Relaxed structures from a DFT study of a Si dangling bond (backed by two Si and one O) near the interface of SiO2 on Si(001)

They can include metastable forms and reference structures, such as a clean host or a free molecule. Learned potentials proposed many of the starting structures, and made any amorphous part.

A reaction's end (H6O86Si166, charge -1, net moment 1 μB), relaxed in r2SCAN:
258
Lattice="12.1738 0 0 0 12.1738 0 -0.3008 0.1299 29.8115" pbc="T T T"
O 5.969 6.075 0.093
Si 9.358 11.256 0.103
O 3.809 1.393 0.202
Si 2.461 8.951 0.397
Si 2.259 0.927 0.534
O 10.418 10.097 0.471
Si 4.481 5.556 0.634
Si 11.725 7.684 0.627
Si 7.113 10.572 0.622
Si 5.287 1.925 0.692
Si 11.905 3.913 0.723
Si 7.456 6.623 0.667
Si 9.557 3.289 0.887
O 9.874 0.315 1.001
Si 2.322 10.985 1.673
Si 3.516 7.344 1.819
Si 6.112 0.085 1.92
Si 1.113 2.438 1.941
Si 7.2 8.595 1.926
Si 10.906 9.439 1.918
Si 8.409 4.971 2.028
Si 12.097 5.873 1.974
Si 4.819 3.74 2.063
Si 9.659 1.4 2.213
Si 4.17 11.566 3.143
Si 5.322 8.016 3.236
Si 0.513 10.424 3.158
Si 2.915 3.146 3.309
Si 1.758 6.648 3.252
Si 9.037 9.101 3.325
Si 7.802 0.696 3.43
Si 11.578 1.789 3.443
Si 6.638 4.29 3.405
Si 10.243 5.561 3.38
Si 1.12 8.556 4.538
Si 3.54 1.226 4.558
Si 5.986 6.185 4.637
Si 4.747 9.809 4.627
Si 10.87 3.686 4.689
Si 2.355 4.925 4.714
Si 8.437 10.969 4.667
Si 12.121 12.117 4.718
Si 7.199 2.489 4.786
Si 9.647 7.35 4.754
Si 1.774 0.617 6.016
Si 5.324 1.843 6.018
Si 0.514 4.315 6.043
Si 4.189 5.54 6.031
Si 11.516 7.979 6.014
Si 2.923 9.164 5.971
Si 6.59 10.376 6.01
Si 10.256 11.566 6.045
Si 9.058 3.083 6.079
Si 7.795 6.743 6.054
Si 9.662 1.238 7.397
Si 1.135 2.463 7.366
Si 4.761 3.689 7.371
Si 8.422 4.915 7.414
Si 12.093 6.145 7.388
Si 3.557 7.362 7.379
Si 7.198 8.564 7.407
Si 10.873 9.763 7.415
Si 2.351 10.973 7.381
Si 5.978 12.203 7.377
Si 7.813 0.647 8.732
Si 11.487 1.868 8.744
Si 2.947 3.088 8.738
Si 6.58 4.288 8.745
Si 4.165 11.58 8.75
Si 10.265 5.539 8.752
Si 1.742 6.735 8.751
Si 5.38 7.947 8.767
Si 9.036 9.149 8.768
Si 0.522 10.402 8.758
Si -0.084 0.062 10.117
Si 3.552 1.255 10.092
Si 7.205 2.476 10.097
Si 10.888 3.706 10.105
Si 2.358 4.904 10.114
Si 5.978 6.103 10.135
Si 9.639 7.322 10.147
Si 1.115 8.559 10.098
Si 4.78 9.773 10.121
Si 8.428 11 10.095
Si 5.383 1.845 11.45
Si 9.029 3.127 11.437
Si 2.941 9.146 11.447
Si 10.245 11.633 11.449
Si 1.736 0.671 11.482
Si 0.556 4.283 11.484
Si 4.158 5.496 11.522
Si 7.809 6.697 11.509
Si 11.477 7.959 11.483
Si 6.609 10.4 11.465
Si 9.613 1.311 12.77
Si -0.038 6.117 12.821
Si 7.21 8.568 12.802
Si 10.845 9.811 12.803
Si 2.332 10.974 12.772
Si 6 12.224 12.836
Si 1.148 2.475 12.906
Si 4.782 3.631 12.855
Si 8.436 4.878 12.911
Si 3.528 7.352 12.857
Si 0.519 10.414 14.137
Si 4.15 11.54 14.128
Si 7.827 0.728 14.175
Si 11.406 1.892 14.162
Si 10.345 5.528 14.193
Si 5.381 7.984 14.155
Si 8.996 9.253 14.152
Si 3.024 2.985 14.303
Si 6.569 4.222 14.27
Si 1.734 6.715 14.268
Si 9.737 7.438 15.439
Si 5.985 6.167 15.476
Si 8.521 11.137 15.509
Si 11.974 12.213 15.523
Si 3.57 1.06 15.636
Si 10.9 3.699 15.609
Si 2.493 4.879 15.607
Si 1.065 8.593 15.567
Si 4.811 9.781 15.553
Si 7.141 2.391 15.74
H 0.731 1.336 15.932
Si 7.958 6.6 16.636
Si 6.514 10.929 16.748
Si 2.877 9.325 16.838
Si 8.882 3.553 16.879
Si 0.665 4.268 16.911
Si 11.263 8.522 16.899
Si 1.809 12.181 16.853
Si 5.54 1.029 16.986
Si 4.327 5.533 17.003
O 8.297 5.072 17.117
Si 10.263 11.621 17.117
O 10.765 10.006 17.268
O 2.434 10.773 17.446
O 0.379 5.72 17.603
H 4.835 4.299 17.676
O 7.849 7.613 17.913
O 3.082 8.339 18.148
O 1.019 3.282 18.17
O 6.874 10.143 18.168
O 1.326 0.676 18.265
O 9.22 3.124 18.427
O 11.38 7.844 18.388
Si 4.168 7.241 18.651
Si 11.71 6.338 18.827
Si 7.027 8.667 18.808
Si 1.591 2.051 19.041
O 10.351 5.498 19.014
O 5.545 8.042 18.983
Si 4.615 1.355 19.188
O 3.202 2.198 19.242
Si 9.671 4.156 19.595
O 4.349 12.036 19.816
O 3.719 6.674 20.134
O 5.623 2.152 20.189
O 0.428 6.313 20.162
O 7.83 8.807 20.205
O 0.797 1.966 20.456
O 10.775 3.418 20.483
O 8.409 4.623 20.467
H 2.147 10.996 20.571
O 6.072 5.707 20.809
Si 3.473 11.389 21.038
O 10.592 0.872 21.148
O 8 1.474 21.071
H 2.41 7.955 21.065
O 8.708 11.143 21.126
Si 11.543 2.194 21.17
Si 4.703 6.34 21.393
Si 6.55 2.028 21.505
Si 7.269 4.913 21.542
Si 8.126 9.69 21.523
Si 9.108 0.44 21.634
Si 0.556 6.916 21.647
O 4.226 10.099 21.667
O 1.744 8.004 21.759
O 6.725 3.508 22.143
O 11.343 7.628 22.059
O 3.34 0.336 22.209
O 5.054 7.69 22.2
O 4.006 5.23 22.337
O 6.736 9.796 22.335
O 9.216 9.024 22.497
O 5.859 1.063 22.624
O 0.795 5.648 22.628
Si 5.239 9.25 22.579
O 11.78 2.651 22.71
O 7.768 5.837 22.782
Si 4.336 1.121 23.2
O 3.895 2.67 23.18
O 9.971 4.575 23.195
Si 10.405 8.228 23.21
O 9.016 0.527 23.256
Si 3.878 4.217 23.59
Si 11.001 3.507 23.837
Si 8.959 5.651 23.86
O 9.744 7.038 24.103
Si 1.079 5.293 24.168
O 11.292 9.148 24.216
O 4.972 9.423 24.181
O 2.46 4.49 24.305
O 11.292 0.232 24.451
Si 9.84 0.931 24.574
O 4.25 0.439 24.678
O 10.093 2.518 24.736
O -0.093 4.316 24.731
O 5.046 4.495 24.687
O 1.135 6.661 25.013
O 1.694 11.99 24.953
O 4.803 7.043 25.122
O 8.401 5.109 25.269
Si 5.429 8.5 25.435
O 7.056 8.491 25.587
Si 0.217 12.156 25.595
Si 3.086 12.27 25.749
Si 11.177 9.376 25.823
O 9.06 0.445 25.883
Si 4.947 5.613 25.854
O 9.584 9.424 26.086
O -0.247 10.749 26.293
Si 1.115 7.37 26.462
O 2.258 8.516 26.487
O 0.312 1.317 26.553
O 11.862 8.132 26.626
Si 8.067 9.261 26.603
O 2.909 1.389 26.72
Si 7.751 5.072 26.739
O 6.284 5.747 26.743
O 3.305 11 26.721
O 3.679 5.253 26.77
O 7.451 10.749 26.8
O 4.815 8.967 26.866
O 7.452 3.55 27.176
Si 3.32 9.472 27.243
Si 8.273 12.093 27.169
Si 1.556 1.925 27.445
O 1.75 3.545 27.604
O 1.379 6.203 27.575
O 7.263 1.032 27.744
Si 2.473 5.005 27.804
O 8.73 5.87 27.761
O 8.16 8.467 28.006
O 9.318 11.728 28.348
Si 7.278 2.512 28.394
Si 8.731 7.154 28.785
O 3.016 9.375 28.832
O 1.267 1.209 28.872
H -0.17 4.281 29.124
O 5.885 2.609 29.23
H 6.028 10.489 29.188
O 8.554 2.792 29.34
O 3.148 5.157 29.271
O 10.261 7.432 29.312
O 0.664 8.461 29.803
